Relaxed structures from a DFT study of a Si dangling bond (backed by two Si and one O) near the interface of HfO2 on Si(001)

They can include metastable forms and reference structures, such as a clean host or a free molecule. Learned potentials proposed many of the starting structures, and made any amorphous part.

A reaction's end (H5Hf39O90Si104, net moment 1 μB), relaxed in HSE06:
238
Lattice="10.8885 0 0 0 10.8885 0 -0.3885 -0.5417 31.6355" pbc="T T T"
O 1.324 9.393 0.243
O 1.181 4.113 0.308
Si 7.644 8.389 0.399
Si 0.139 10.511 0.423
Si 5.388 10.725 0.448
Si 2.403 3.045 0.559
Si 5.87 4.951 0.746
Si 10.87 5.17 0.661
Si 2.393 8.255 0.715
Si 7.476 3.166 0.777
Si 1.227 1.318 1.713
Si 9.323 9.482 1.711
Si 6.55 1.335 1.879
Si 3.994 4.084 1.927
Si 6.705 6.794 1.906
Si 3.95 9.519 1.893
Si 9.316 4.03 1.961
Si 1.145 6.739 1.964
Si 8.021 -0.024 3.136
Si 2.555 0.017 3.191
Si 10.733 2.608 3.176
Si 5.287 8.121 3.234
Si 10.633 8.148 3.201
Si 5.222 2.652 3.301
Si 2.603 5.436 3.262
Si 8.055 5.476 3.312
Si 1.205 4.022 4.538
Si 1.163 9.514 4.522
Si 6.668 9.51 4.538
Si 3.876 1.315 4.644
Si 9.361 1.3 4.56
Si 6.632 4.062 4.582
Si 3.916 6.8 4.623
Si 9.389 6.808 4.665
Si 5.293 -0.047 5.926
Si 10.708 -0.045 5.929
Si 8.007 2.686 5.913
Si 10.766 5.4 5.931
Si 2.522 8.161 5.92
Si 2.53 2.699 5.963
Si 5.272 5.414 5.955
Si 7.99 8.168 5.954
Si 1.167 1.328 7.29
Si 6.642 1.327 7.291
Si 9.374 4.049 7.266
Si 3.906 4.055 7.319
Si 1.208 6.772 7.31
Si 6.635 6.792 7.291
Si 3.912 9.494 7.273
Si 9.356 9.502 7.32
Si 2.553 -0.028 8.615
Si 10.713 2.697 8.643
Si 8.017 5.423 8.609
Si 5.255 8.13 8.641
Si 7.991 -0.028 8.674
Si 5.278 2.683 8.657
Si 2.559 5.418 8.687
Si 10.713 8.125 8.661
Si 3.887 1.317 10.001
Si 9.363 1.349 10.01
Si 1.179 4.04 10.028
Si 6.661 4.079 9.969
Si 3.936 6.775 10.036
Si 9.354 6.751 10.017
Si 1.214 9.499 9.983
Si 6.6 9.487 10.014
Si -0.131 -0.011 11.329
Si 8.018 2.748 11.337
Si 7.943 8.083 11.348
Si 5.226 -0.041 11.371
Si 2.541 2.669 11.382
Si 5.306 5.392 11.368
Si 10.72 5.405 11.396
Si 2.562 8.149 11.358
Si 6.581 1.424 12.613
Si 9.351 9.489 12.571
Si 3.935 4.026 12.708
Si 1.239 6.766 12.712
Si 1.192 1.319 12.782
Si 9.364 4.055 12.784
Si 6.624 6.725 12.794
Si 3.881 9.482 12.779
Si 7.984 0.038 13.792
Si 10.685 8.143 13.94
Si 5.268 2.691 14.114
Si 2.643 5.406 14.074
Si 5.217 8.078 14.126
Si 2.539 -0.036 14.179
Si -0.128 2.72 14.153
Si 7.994 5.367 14.19
Si 6.677 9.589 15.137
Si 9.239 1.311 15.282
Si 9.465 6.766 15.394
Si 1.114 9.411 15.41
Si 3.96 1.301 15.543
Si 1.309 4.088 15.495
Si 6.589 4.021 15.584
Si 3.919 6.712 15.612
Si 8.112 8.344 16.419
Si 10.323 10.594 16.545
Si 1.981 7.606 16.628
Si 5.546 -0.017 16.732
Si 0.332 5.859 16.695
Si 7.677 2.287 16.753
Si 2.908 2.958 16.868
Si 5.137 5.198 17.085
O 9.176 9.484 17.187
O 6.632 1.107 17.293
O 6.98 7.663 17.32
O 4.024 4.014 17.537
H 8.375 2.826 17.944
O 10.59 0.414 18.008
H 2.18 8.034 18.03
O 4.997 9.904 17.954
O -0.031 5.412 18.202
O 2.338 2.31 18.253
O 5.724 5.756 18.508
Hf 5.973 8.002 19.024
Hf 9.227 10.229 19.297
Hf 0.998 1.397 19.447
O 7.718 8.979 19.407
O 1.675 10.3 19.537
O 3.907 7.898 19.572
Hf 3.68 10.007 19.706
O 10.577 2.838 19.78
O 8.085 0.89 19.881
O 4.332 1.067 19.943
O 8.581 6.147 19.854
O 5.972 3.014 20.046
Hf 10.115 4.857 19.954
Hf 3.945 3.173 20.224
O 10.107 8.752 20.307
Hf 6.831 4.956 20.446
O 2.486 4.567 20.488
O 8.508 3.775 20.643
O 5.489 9.731 20.618
O 6.517 7.12 20.724
O 10.489 0.381 20.766
Hf 6.249 0.892 20.778
O 2.091 1.983 21.054
O 4.817 5.061 21.054
Hf 3.341 6.622 21.136
Hf 8.375 7.85 21.165
Hf 9.213 2.01 21.37
O 0.34 5.282 21.535
Hf 0.855 9.585 21.473
O 1.519 7.652 21.576
O 2.945 10.08 21.629
O 7.613 9.902 21.892
O 7.32 1.931 22.184
O 4.043 2.888 22.248
Hf 1.656 3.818 22.279
O 4.423 7.676 22.323
O 9.139 6.367 22.421
O 6.903 4.957 22.491
O 5.241 0.476 22.646
O -0.224 2.825 22.554
Hf 3.192 0.874 22.741
Hf 5.696 9.121 22.758
O 3.04 5.443 22.931
O 10.189 8.749 22.852
Hf 0.159 6.776 22.996
Hf 5.023 4.538 23.226
O 7.414 7.971 23.238
O 1.084 -0.234 23.259
O 9.237 0.767 23.397
O 2.035 2.267 23.67
Hf 8.618 9.762 23.714
Hf 7.84 6.018 24.02
Hf 0.212 1.486 24.088
Hf 6.774 1.497 24.092
O 0.866 5.053 24.053
O 1.635 7.738 24.346
O 6.001 3.259 24.391
O 6.674 10.364 24.434
O 3.309 -0.247 24.493
O 5.738 6.001 24.517
O 9.936 6.657 24.838
O 4.976 8.6 24.758
Hf 2.618 6 24.939
O 3.675 4.251 25.095
O 8.552 4.426 25.218
Hf 1.667 9.588 25.266
O 0.259 2.863 25.547
O 5.118 1.357 25.599
O 8.87 9.617 25.703
O 0.738 0.409 25.793
O 7.986 1.515 25.765
Hf 10.519 4.806 25.766
O 7.657 7.056 25.84
Hf 4.796 10.286 25.893
Hf 5.682 7.265 26.102
Hf 4.366 3.005 26.426
O 1.413 5.669 26.533
O 3.66 6.843 26.477
Hf 9.422 7.777 26.566
O 0.359 8.717 26.738
Hf 7.804 3.286 26.849
O 3.068 9.499 26.785
O 5.941 4.169 26.911
O 6.233 9.198 27.051
Hf 8.029 -0.132 27.314
Hf 0.494 1.831 27.367
O 2.513 2.705 27.375
O 9.783 3.386 27.356
O 9.898 5.992 27.502
O 4.513 0.322 27.947
O 9.839 0.494 27.868
O 7.123 1.698 28.031
Hf 2.335 6.659 28.1
O 6.118 6.731 28.119
O 8.916 8.902 28.212
O 1.446 0.214 28.551
O 3.684 5.277 28.649
O 7.832 4.329 28.736
Hf -0.056 9.723 28.696
O 4.745 2.946 28.798
Hf 3.137 9.928 28.799
Hf 5.859 4.881 28.887
Hf 10.084 4.627 29.018
O 1.663 8.454 29.004
O 0.531 2.985 29.095
O 6.956 -0.448 29.185
Hf 2.5 3.626 29.2
O 1.195 5.373 29.163
Hf 6.38 8.481 29.18
Hf 5.656 1.159 29.281
O 4.405 8.466 29.264
O 7.492 7.371 30.509
O 10.228 10.241 30.528
O 4.477 -0.008 30.673
O 2.74 2.377 30.75
O 5.402 4.835 30.819
H 7.31 2.282 30.939
O 9.785 5.09 30.922
H 3.27 5.107 31.091
H 2.535 5.213 31.209
O 6.107 9.031 31.611

A reaction's end (H5Hf39O90Si104, net moment 1 μB), relaxed in HSE06:
238
Lattice="10.8885 0 0 0 10.8885 0 -0.3885 -0.5417 31.6355" pbc="T T T"
O 1.322 9.349 0.204
O 1.12 4.08 0.277
Si 7.638 8.399 0.401
Si 0.16 10.484 0.413
Si 5.366 10.722 0.443
Si 2.374 3.063 0.551
Si 5.978 4.936 0.73
Si 10.859 5.179 0.655
Si 2.391 8.218 0.708
Si 7.534 3.131 0.763
H 3.635 5.424 0.761
Si 1.234 1.306 1.704
Si 9.321 9.49 1.709
Si 3.913 4.267 1.814
Si 6.532 1.344 1.864
Si 6.71 6.803 1.916
Si 3.929 9.507 1.889
Si 9.326 4.035 1.976
Si 1.138 6.735 1.978
Si 8.004 -0.019 3.131
Si 2.553 0.016 3.19
Si 10.74 2.599 3.176
Si 5.269 8.118 3.236
Si 10.624 8.152 3.199
Si 5.216 2.704 3.258
Si 2.551 5.442 3.325
Si 8.058 5.483 3.319
Si 1.151 9.522 4.523
Si 6.656 9.511 4.534
Si 3.876 1.347 4.612
Si 9.346 1.306 4.554
Si 1.182 4.006 4.574
Si 6.617 4.081 4.574
Si 3.899 6.811 4.641
Si 9.387 6.817 4.67
Si 5.284 -0.028 5.908
Si 10.693 -0.038 5.928
Si 7.99 2.694 5.904
Si 10.749 5.404 5.946
Si 2.508 8.177 5.931
Si 2.528 2.692 5.973
Si 5.26 5.422 5.961
Si 7.981 8.173 5.954
Si 1.158 1.326 7.294
Si 6.633 1.333 7.286
Si 3.899 4.058 7.322
Si 9.353 4.054 7.27
Si 1.199 6.777 7.315
Si 6.627 6.798 7.294
Si 3.903 9.514 7.269
Si 9.346 9.507 7.321
Si 2.543 -0.023 8.622
Si 10.703 2.702 8.642
Si 8.003 5.429 8.615
Si 5.246 8.143 8.637
Si 7.982 -0.022 8.673
Si 5.272 2.687 8.66
Si 2.552 5.422 8.69
Si 10.703 8.13 8.665
Si 3.879 1.323 10.005
Si 9.355 1.354 10.009
Si 1.17 4.045 10.029
Si 6.652 4.083 9.975
Si 3.929 6.782 10.034
Si 9.345 6.756 10.02
Si 1.206 9.502 9.987
Si 6.592 9.494 10.014
Si -0.139 -0.007 11.33
Si 8.012 2.752 11.339
Si 7.934 8.089 11.35
Si 5.218 -0.036 11.373
Si 2.533 2.676 11.385
Si 5.297 5.4 11.37
Si 10.713 5.409 11.398
Si 2.555 8.152 11.361
Si 6.575 1.428 12.615
Si 9.344 9.493 12.573
Si 3.927 4.032 12.71
Si 1.234 6.769 12.715
Si 1.185 1.323 12.783
Si 9.358 4.059 12.786
Si 6.617 6.73 12.796
Si 3.874 9.486 12.781
Si 7.979 0.043 13.794
Si 10.679 8.146 13.942
Si 5.262 2.696 14.114
Si 2.637 5.411 14.079
Si 5.211 8.082 14.129
Si 2.533 -0.031 14.18
Si -0.133 2.725 14.156
Si 7.989 5.372 14.192
Si 6.674 9.592 15.139
Si 9.235 1.315 15.285
Si 9.462 6.768 15.397
Si 1.109 9.414 15.411
Si 3.956 1.304 15.543
Si 1.305 4.091 15.499
Si 6.584 4.024 15.584
Si 3.915 6.716 15.616
Si 8.108 8.347 16.419
Si 10.32 10.596 16.547
Si 1.976 7.61 16.632
Si 5.543 -0.013 16.732
Si 0.328 5.862 16.7
Si 7.672 2.291 16.755
Si 2.906 2.961 16.87
Si 5.135 5.201 17.087
O 9.172 9.486 17.188
O 6.626 1.111 17.295
O 6.975 7.665 17.319
O 4.022 4.017 17.54
H 8.369 2.831 17.947
O 10.589 0.414 18.01
H 2.175 8.04 18.033
O 4.995 9.906 17.953
O -0.031 5.413 18.208
O 2.339 2.313 18.256
O 5.725 5.755 18.51
Hf 5.975 8 19.027
Hf 9.229 10.226 19.3
Hf 0.999 1.396 19.448
O 7.723 8.972 19.406
O 1.677 10.299 19.535
O 3.909 7.897 19.572
Hf 3.682 10.005 19.704
O 10.577 2.836 19.779
O 8.086 0.888 19.882
O 4.331 1.067 19.942
O 8.584 6.142 19.857
O 5.973 3.011 20.046
Hf 10.12 4.854 19.96
Hf 3.944 3.173 20.221
O 10.111 8.749 20.309
Hf 6.834 4.953 20.449
O 2.489 4.568 20.491
O 8.511 3.772 20.646
O 5.495 9.731 20.614
O 6.521 7.118 20.728
O 10.491 0.378 20.767
Hf 6.248 0.897 20.775
O 2.093 1.983 21.054
O 4.82 5.06 21.056
Hf 3.343 6.621 21.138
Hf 8.381 7.845 21.167
Hf 9.216 2.007 21.371
O 0.346 5.279 21.542
Hf 0.858 9.582 21.472
O 1.524 7.649 21.579
O 2.948 10.077 21.627
O 7.624 9.89 21.89
O 7.322 1.929 22.185
O 4.043 2.889 22.246
Hf 1.664 3.816 22.285
O 4.428 7.675 22.322
O 9.148 6.363 22.424
O 6.907 4.949 22.494
O 5.245 0.473 22.641
O -0.219 2.823 22.552
Hf 3.196 0.87 22.739
Hf 5.705 9.117 22.753
O 3.045 5.446 22.935
O 10.199 8.745 22.857
Hf 0.168 6.772 23.002
Hf 5.024 4.537 23.225
O 7.421 7.964 23.24
O 1.088 -0.236 23.256
O 9.239 0.763 23.396
O 2.04 2.262 23.671
Hf 8.625 9.756 23.714
Hf 7.848 6.012 24.021
Hf 0.215 1.484 24.085
Hf 6.78 1.49 24.093
O 0.877 5.051 24.063
O 5.987 3.247 24.396
O 1.645 7.733 24.351
O 6.677 10.357 24.424
O 3.315 -0.253 24.487
O 5.747 5.993 24.519
O 9.946 6.654 24.844
O 4.981 8.587 24.757
Hf 2.626 5.998 24.954
O 3.679 4.25 25.089
O 8.562 4.422 25.221
Hf 1.669 9.586 25.262
O 0.262 2.862 25.541
O 5.132 1.337 25.594
O 8.866 9.612 25.704
O 0.743 0.41 25.788
O 7.993 1.51 25.764
Hf 10.531 4.807 25.774
O 7.667 7.047 25.842
Hf 4.798 10.273 25.888
Hf 5.692 7.257 26.103
Hf 4.389 2.997 26.403
O 3.678 6.823 26.5
O 1.43 5.663 26.554
Hf 9.428 7.774 26.57
O 0.354 8.727 26.727
O 3.069 9.493 26.777
Hf 7.82 3.282 26.852
O 5.955 4.165 26.905
O 6.237 9.191 27.05
Hf 8.033 -0.137 27.314
Hf 0.502 1.829 27.358
O 2.529 2.7 27.353
O 9.798 3.389 27.357
O 9.915 5.994 27.514
O 4.517 0.313 27.94
O 9.843 0.496 27.863
O 7.126 1.693 28.029
Hf 2.359 6.655 28.133
O 6.135 6.726 28.12
O 8.921 8.904 28.214
O 1.453 0.216 28.547
O 7.85 4.321 28.73
O 3.701 5.282 28.717
Hf -0.053 9.726 28.693
O 4.749 2.939 28.783
Hf 3.137 9.926 28.792
Hf 5.878 4.875 28.881
Hf 10.108 4.626 29.025
O 1.659 8.458 28.987
O 0.549 2.979 29.084
O 6.954 -0.454 29.185
Hf 2.521 3.613 29.178
O 1.223 5.359 29.191
O 4.394 8.449 29.249
Hf 6.372 8.476 29.179
Hf 5.656 1.153 29.274
O 7.489 7.38 30.513
O 10.237 10.241 30.527
O 4.459 -0.02 30.659
O 2.752 2.412 30.758
O 5.486 4.808 30.814
H 7.386 2.249 30.931
O 9.774 5.113 30.92
H 2.644 7.035 31.167
O 6.092 9.031 31.613
